Relaxed structures: Pm-3n Mo3Ge(100) on P41212 SiO2(001)

1 cell of Mo3Ge(100) on 1 of SiO2(001), with [001] along [100]; the film is strained by +0.4% and +0.4% in the plane and −0.1% along its normal. The learned potential PET-MAD placed the film on the substrate, for up to three pairs of terminations. DFT then relaxed up to 6 Å on each side of the interface, with the rest of the substrate held and the rest of the film rigid, and the same atoms of each slab alone.

The interface (5 Ge, 15 Mo, 22 O and 11 Si atoms), relaxed in r2SCAN+rVV10:
53
Lattice="4.9536 0 0 0 4.9536 0 0 0 43.2" pbc="T T F"
O 3.043 1.301 6.606
Si 1.907 0.943 7.532
O 1.261 4.457 7.831
O 1.221 1.936 8.603
Si 1.504 3.454 9.078
O 3.039 3.633 9.551
O 0.56 3.786 10.339
Si 3.986 3.989 10.806
O 3.769 0.571 11.25
O 3.651 3.046 12.071
Si 3.441 1.513 12.521
O 1.908 1.302 12.97
O 4.385 1.174 13.784
Si 0.964 0.964 14.234
O 1.174 4.385 14.684
O 1.302 1.908 15.498
Si 1.513 3.441 15.948
O 3.046 3.651 16.398
O 0.569 3.779 17.212
Si 3.989 3.989 17.662
O 3.779 0.569 18.112
O 3.651 3.046 18.926
Si 3.441 1.513 19.376
O 1.901 1.344 19.827
O 4.378 1.137 20.634
Si 0.962 0.952 21.081
O 1.252 4.37 21.483
O 1.243 1.892 22.37
Si 1.531 3.433 22.766
O 3.042 3.581 23.271
O 0.524 3.889 23.978
Si 4 3.258 24.575
O 4.193 1.603 24.66
Mo 0.826 0.527 25.628
Mo 3.592 1.522 26.777
Ge 1.16 2.83 26.854
Mo 3.564 4.053 26.908
Mo 1.066 0.313 28.04
Ge 3.55 0.345 29.319
Mo 2.31 2.796 29.302
Mo 4.782 2.804 29.296
Mo 1.069 0.328 30.551
Mo 3.539 1.569 31.754
Ge 1.062 2.807 31.753
Mo 3.54 4.046 31.755
Mo 1.065 0.33 33.035
Ge 3.542 0.33 34.104
Mo 2.295 2.806 34.162
Mo 4.781 2.805 34.164
Mo 1.067 0.331 35.59
Mo 3.543 1.582 36.37
Mo 3.546 4.028 36.37
Ge 1.067 2.806 36.582

The strained slab of Pm-3n Mo3Ge(100) alone (5 Ge and 15 Mo atoms), relaxed in r2SCAN+rVV10:
20
Lattice="4.9536 0 0 0 4.9536 0 0 0 24" pbc="T T F"
Mo 1.039 0.353 6.592
Ge 1.031 2.83 7.475
Mo 3.509 1.599 7.712
Mo 3.509 4.062 7.711
Mo 1.033 0.354 8.892
Ge 3.509 0.354 10.116
Mo 2.267 2.831 10.081
Mo 4.753 2.831 10.081
Mo 1.033 0.354 11.38
Mo 3.509 1.593 12.559
Ge 1.032 2.831 12.559
Mo 3.51 4.07 12.56
Mo 1.035 0.354 13.84
Ge 3.512 0.354 14.909
Mo 2.265 2.83 14.967
Mo 4.75 2.829 14.969
Mo 1.037 0.355 16.395
Mo 3.513 1.606 17.175
Mo 3.516 4.052 17.175
Ge 1.037 2.83 17.387

The interface (5 Ge, 15 Mo, 22 O and 11 Si atoms), relaxed in r2SCAN+rVV10:
53
Lattice="4.9536 0 0 0 4.9536 0 0 0 43.2" pbc="T T F"
O 4.165 1.311 6.768
Si 0.475 0.944 7.513
O 1.103 4.433 7.68
O 1.343 1.916 8.448
Si 1.529 3.457 8.898
O 3.064 3.668 9.335
O 0.587 3.775 10.178
Si 4 3.99 10.611
O 3.791 0.576 11.049
O 3.651 3.046 11.869
Si 3.441 1.513 12.318
O 1.908 1.302 12.768
O 4.385 1.174 13.582
Si 0.964 0.964 14.032
O 1.174 4.385 14.482
O 1.302 1.908 15.296
Si 1.513 3.441 15.746
O 3.046 3.651 16.196
O 0.569 3.779 17.01
Si 3.989 3.989 17.46
O 3.779 0.569 17.91
O 3.651 3.046 18.724
Si 3.441 1.513 19.174
O 1.91 1.231 19.605
O 4.391 1.229 20.447
Si 0.962 0.934 20.879
O 1.032 4.341 21.342
O 1.434 1.858 22.118
Si 1.462 3.407 22.584
O 2.912 3.842 23.099
O 0.4 3.472 23.825
Si 3.882 4.123 24.399
O 4.1 0.818 24.48
Mo 0.7 1.886 25.476
Mo 3.469 0.888 26.614
Mo 3.439 3.314 26.739
Ge 1.036 4.532 26.694
Mo 0.94 2.097 27.885
Mo 2.186 4.567 29.14
Mo 4.656 4.559 29.135
Ge 3.424 2.066 29.156
Mo 0.944 2.081 30.393
Mo 3.415 0.842 31.594
Mo 3.413 3.318 31.594
Ge 0.937 4.556 31.593
Mo 0.94 2.079 32.874
Ge 3.417 2.079 33.943
Mo 2.17 4.555 34.002
Mo 4.655 4.555 34.004
Mo 0.942 2.08 35.429
Mo 3.421 0.824 36.21
Mo 3.418 3.331 36.209
Ge 0.942 4.556 36.421

The interface (5 Ge, 15 Mo, 22 O and 11 Si atoms), relaxed in r2SCAN+rVV10:
53
Lattice="4.9536 0 0 0 4.9536 0 0 0 44.8" pbc="T T F"
O 4.165 1.311 7.033
Si 0.475 0.944 7.778
O 1.103 4.433 7.945
O 1.343 1.916 8.713
Si 1.529 3.457 9.164
O 3.064 3.668 9.601
O 0.587 3.775 10.443
Si 4 3.99 10.876
O 3.791 0.576 11.314
O 3.651 3.046 12.134
Si 3.441 1.513 12.584
O 1.908 1.302 13.034
O 4.385 1.174 13.848
Si 0.964 0.964 14.297
O 1.174 4.385 14.747
O 1.302 1.908 15.561
Si 1.513 3.441 16.011
O 3.046 3.651 16.461
O 0.569 3.779 17.275
Si 3.989 3.989 17.725
O 3.779 0.569 18.175
O 3.651 3.046 18.989
Si 3.441 1.513 19.439
O 1.902 1.323 19.883
O 4.378 1.148 20.702
Si 0.964 0.951 21.143
O 1.222 4.368 21.563
O 1.272 1.89 22.42
Si 1.484 3.429 22.852
O 2.998 3.608 23.377
O 0.503 3.838 24.06
Si 3.949 3.964 24.637
O 3.658 0.496 25.279
Mo 3.611 1.801 26.954
Ge 1.142 3.027 26.955
Mo 3.599 4.171 27.096
Mo 1.139 0.558 27.996
Ge 3.612 0.589 29.369
Mo 2.378 3.043 29.394
Mo 4.834 3.043 29.39
Mo 1.132 0.556 30.506
Mo 3.607 1.792 31.814
Ge 1.131 3.031 31.814
Mo 3.608 4.269 31.814
Mo 1.131 0.554 33.011
Ge 3.609 0.555 34.227
Mo 2.345 3.03 34.304
Mo 4.871 3.032 34.306
Mo 1.133 0.556 35.485
Mo 3.616 1.796 36.613
Mo 3.615 4.261 36.617
Ge 1.141 3.026 37.08
Mo 1.107 0.543 37.783

The strained slab of Pm-3n Mo3Ge(100) alone (5 Ge and 15 Mo atoms), relaxed in r2SCAN+rVV10:
20
Lattice="4.9536 0 0 0 4.9536 0 0 0 24" pbc="T T F"
Ge 1.127 2.999 6.475
Mo 3.604 1.778 6.743
Mo 3.604 4.22 6.743
Mo 1.127 0.522 7.57
Ge 3.604 0.522 9.038
Mo 2.353 2.999 8.993
Mo 4.856 2.999 8.994
Mo 1.127 0.523 10.129
Mo 3.603 1.76 11.431
Ge 1.127 2.999 11.432
Mo 3.604 4.237 11.431
Mo 1.128 0.522 12.629
Ge 3.606 0.523 13.845
Mo 2.341 2.999 13.922
Mo 4.868 3 13.924
Mo 1.129 0.524 15.102
Mo 3.612 1.764 16.23
Mo 3.611 4.229 16.235
Ge 1.137 2.994 16.698
Mo 1.103 0.511 17.401
